Relaxed structures: Fm-3m SrF2(111) on P4/nmm NdOCl(001)

6 cells of SrF2(111) on 5 of NdOCl(001), with [10-1] along [100]; the film is strained by −1.3% and −5.0% in the plane and +3.0% along its normal. The learned potential PET-MAD placed the film on the substrate, for up to three pairs of terminations. DFT then relaxed up to 6 Å on each side of the interface, with the rest of the substrate held and the rest of the film rigid, and the same atoms of each slab alone.

The interface (30 Cl, 72 F, 30 Nd, 30 O and 36 Sr atoms), relaxed in r2SCAN+rVV10:
198
Lattice="4.0312 0 0 0 20.1559 0 0 0 53.76" pbc="T T F"
Cl 2.015 0.002 6.653
Cl 2.015 4.033 6.653
Cl 2.015 8.064 6.653
Cl 2.015 12.095 6.653
Cl 2.015 16.127 6.653
Nd 0.002 2.016 8.091
Nd 0.002 6.047 8.091
Nd 0.002 10.078 8.091
Nd 0.002 14.109 8.091
Nd 0.002 18.14 8.091
O 0.005 0.001 9.336
O 2.02 2.016 9.334
O 0.005 4.033 9.336
O 2.02 6.048 9.334
O 0.005 8.064 9.336
O 2.02 10.079 9.334
O 0.005 12.095 9.336
O 2.02 14.11 9.334
O 0.005 16.126 9.336
O 2.02 18.141 9.334
Nd 2.018 0.002 10.573
Nd 2.018 4.033 10.573
Nd 2.018 8.064 10.573
Nd 2.018 12.095 10.573
Nd 2.018 16.126 10.573
Cl 0 2.016 11.965
Cl 0 6.047 11.965
Cl 0 10.078 11.965
Cl 0 14.109 11.965
Cl 0 18.14 11.965
Cl 2.016 0 13.698
Cl 2.016 4.031 13.698
Cl 2.016 8.062 13.698
Cl 2.016 12.094 13.698
Cl 2.016 16.125 13.698
Nd 0 2.016 15.028
Nd 0 6.047 15.028
Nd 0 10.078 15.028
Nd 0 14.109 15.028
Nd 0 18.14 15.028
O 0 0 16.214
O 2.016 2.016 16.214
O 0 4.031 16.214
O 2.016 6.047 16.214
O 0 8.062 16.214
O 2.016 10.078 16.214
O 0 12.094 16.214
O 2.016 14.109 16.214
O 0 16.125 16.214
O 2.016 18.14 16.214
Nd 2.016 0 17.4
Nd 2.016 4.031 17.4
Nd 2.016 8.062 17.4
Nd 2.016 12.094 17.4
Nd 2.016 16.125 17.4
Cl 0 2.016 18.731
Cl 0 6.047 18.731
Cl 0 10.078 18.731
Cl 0 14.109 18.731
Cl 0 18.14 18.731
Cl 2.016 0 20.463
Cl 2.016 4.031 20.463
Cl 2.016 8.062 20.463
Cl 2.016 12.094 20.463
Cl 2.016 16.125 20.463
Nd 0 2.003 21.802
Nd 0.01 6.036 21.794
Nd 4.015 10.083 21.793
Nd 0.011 14.122 21.798
Nd 4.026 18.143 21.803
O 2.014 2.009 22.99
O 0.006 4.022 22.987
O 2.033 6.04 22.979
O 4.028 8.06 22.984
O 1.99 10.079 22.977
O 4.027 12.102 22.986
O 2.034 14.117 22.986
O 0.004 16.131 22.991
O 2.006 18.143 22.992
O 4.028 20.151 22.991
Nd 2.017 4.022 24.168
Nd 2.015 8.058 24.153
Nd 2.01 12.101 24.161
Nd 2.017 16.133 24.18
Nd 2.019 20.153 24.187
Cl 4.004 1.961 25.584
Cl 0.144 6.006 25.573
Cl 3.829 10.104 25.574
Cl 0.177 14.164 25.591
Cl 3.943 18.15 25.588
F 2.913 20.081 28.029
F 1.03 3.344 28.129
F 1.043 16.638 28.062
F 2.927 6.664 28.233
F 2.918 13.248 28.159
F 1.034 9.943 28.268
Sr 0.933 1.034 28.943
Sr 3.02 17.797 28.924
Sr 3.017 4.391 29.047
Sr 0.937 14.403 28.98
Sr 0.94 7.712 29.109
Sr 3.019 11.042 29.079
F 0.981 18.908 29.842
F 2.969 2.1 29.887
F 2.977 15.539 29.876
F 0.983 5.447 29.974
F 2.976 8.8 30.004
F 0.98 12.173 29.958
F 0.961 1.028 31.496
F 2.992 4.378 31.549
F 0.964 14.476 31.518
F 2.992 17.834 31.485
F 0.964 7.739 31.587
F 2.991 11.108 31.57
Sr 2.98 2.118 32.42
Sr 0.973 12.211 32.442
Sr 2.982 15.567 32.409
Sr 0.973 18.92 32.4
Sr 0.973 5.48 32.457
Sr 2.982 8.847 32.466
F 0.969 3.222 33.327
F 2.985 6.581 33.327
F 0.969 9.941 33.327
F 2.985 13.3 33.327
F 0.969 16.659 33.327
F 2.985 20.018 33.327
F 2.985 2.152 34.973
F 0.97 5.512 34.973
F 2.985 8.871 34.973
F 0.97 12.23 34.973
F 2.985 15.59 34.973
F 0.97 18.949 34.973
Sr 0.97 3.247 35.868
Sr 2.985 6.607 35.868
Sr 0.97 9.966 35.868
Sr 2.985 13.325 35.868
Sr 0.97 16.685 35.868
Sr 2.985 20.044 35.868
F 0.969 0.982 36.762
F 2.985 4.342 36.762
F 0.969 7.701 36.762
F 2.985 11.06 36.762
F 0.969 14.42 36.762
F 2.985 17.779 36.762
F 0.97 3.272 38.408
F 2.985 6.631 38.408
F 0.97 9.991 38.408
F 2.985 13.35 38.408
F 0.97 16.709 38.408
F 2.985 20.069 38.408
Sr 0.97 1.008 39.304
Sr 2.985 4.367 39.304
Sr 0.97 7.726 39.304
Sr 2.985 11.086 39.304
Sr 0.97 14.445 39.304
Sr 2.985 17.805 39.304
F 2.985 2.102 40.198
F 0.969 5.461 40.198
F 2.985 8.821 40.198
F 0.969 12.18 40.198
F 2.985 15.539 40.198
F 0.969 18.899 40.198
F 0.97 1.033 41.844
F 2.985 4.392 41.844
F 0.97 7.751 41.844
F 2.985 11.111 41.844
F 0.97 14.47 41.844
F 2.985 17.829 41.844
Sr 2.984 2.128 42.742
Sr 0.968 5.487 42.742
Sr 2.984 8.847 42.742
Sr 0.968 12.206 42.742
Sr 2.984 15.565 42.742
Sr 0.968 18.925 42.742
F 0.97 3.223 43.64
F 2.986 6.582 43.64
F 0.97 9.941 43.64
F 2.986 13.301 43.64
F 0.97 16.66 43.64
F 2.986 20.019 43.64
F 2.988 2.153 45.255
F 0.972 5.513 45.255
F 2.988 8.872 45.255
F 0.972 12.231 45.255
F 2.988 15.591 45.255
F 0.972 18.95 45.255
Sr 0.972 3.25 46.16
Sr 2.987 6.609 46.16
Sr 0.972 9.968 46.16
Sr 2.987 13.328 46.16
Sr 0.972 16.687 46.16
Sr 2.987 20.046 46.16
F 0.973 0.993 47.054
F 2.989 4.353 47.054
F 0.973 7.712 47.054
F 2.989 11.071 47.054
F 0.973 14.431 47.054
F 2.989 17.79 47.054

The strained slab of Fm-3m SrF2(111) alone (72 F and 36 Sr atoms), relaxed in r2SCAN+rVV10:
108
Lattice="4.0312 0 0 0 20.1559 0 0 0 32" pbc="T T F"
F 0.971 3.258 6.533
F 2.987 6.617 6.533
F 0.971 9.977 6.533
F 2.986 13.336 6.533
F 0.973 16.696 6.534
F 2.986 20.054 6.534
Sr 0.969 1.001 7.426
Sr 2.985 4.359 7.425
Sr 0.97 7.719 7.426
Sr 2.984 11.078 7.426
Sr 0.969 14.437 7.427
Sr 2.984 17.797 7.425
F 2.986 2.096 8.331
F 0.971 5.456 8.33
F 2.986 8.816 8.331
F 0.97 12.175 8.331
F 2.987 15.534 8.332
F 0.97 18.894 8.33
F 0.97 1.03 9.945
F 2.986 4.389 9.944
F 0.969 7.747 9.944
F 2.984 11.109 9.944
F 0.97 14.467 9.944
F 2.985 17.827 9.944
Sr 2.984 2.124 10.843
Sr 0.968 5.483 10.842
Sr 2.983 8.842 10.842
Sr 0.968 12.202 10.842
Sr 2.983 15.561 10.842
Sr 0.968 18.92 10.843
F 0.968 3.22 11.74
F 2.984 6.579 11.74
F 0.968 9.938 11.74
F 2.984 13.298 11.74
F 0.968 16.657 11.74
F 2.984 20.016 11.74
F 2.984 2.15 13.386
F 0.969 5.51 13.386
F 2.984 8.869 13.386
F 0.969 12.228 13.386
F 2.984 15.588 13.386
F 0.969 18.947 13.386
Sr 0.969 3.245 14.281
Sr 2.984 6.605 14.281
Sr 0.969 9.964 14.281
Sr 2.984 13.323 14.281
Sr 0.969 16.683 14.281
Sr 2.984 20.042 14.281
F 0.968 0.98 15.175
F 2.984 4.34 15.175
F 0.968 7.699 15.175
F 2.984 11.058 15.175
F 0.968 14.417 15.175
F 2.984 17.777 15.175
F 0.969 3.27 16.822
F 2.984 6.629 16.822
F 0.969 9.989 16.822
F 2.984 13.348 16.822
F 0.969 16.707 16.822
F 2.984 20.067 16.822
Sr 0.969 1.006 17.717
Sr 2.984 4.365 17.717
Sr 0.969 7.724 17.717
Sr 2.984 11.084 17.717
Sr 0.969 14.443 17.717
Sr 2.984 17.802 17.717
F 2.984 2.1 18.611
F 0.968 5.459 18.611
F 2.984 8.819 18.611
F 0.968 12.178 18.611
F 2.984 15.537 18.611
F 0.968 18.896 18.611
F 0.969 1.03 20.257
F 2.984 4.39 20.257
F 0.969 7.749 20.257
F 2.984 11.108 20.257
F 0.969 14.468 20.257
F 2.984 17.827 20.257
Sr 2.983 2.126 21.155
Sr 0.967 5.485 21.155
Sr 2.983 8.845 21.155
Sr 0.967 12.204 21.155
Sr 2.983 15.563 21.155
Sr 0.967 18.922 21.155
F 0.969 3.221 22.053
F 2.985 6.58 22.053
F 0.969 9.939 22.053
F 2.985 13.299 22.053
F 0.969 16.658 22.053
F 2.985 20.017 22.053
F 2.987 2.151 23.668
F 0.971 5.51 23.668
F 2.987 8.87 23.668
F 0.971 12.229 23.668
F 2.987 15.588 23.668
F 0.971 18.948 23.668
Sr 0.97 3.248 24.573
Sr 2.986 6.607 24.573
Sr 0.97 9.966 24.573
Sr 2.986 13.325 24.573
Sr 0.97 16.685 24.573
Sr 2.986 20.044 24.573
F 0.972 0.991 25.467
F 2.987 4.35 25.467
F 0.972 7.71 25.467
F 2.987 11.069 25.467
F 0.972 14.428 25.467
F 2.987 17.788 25.467
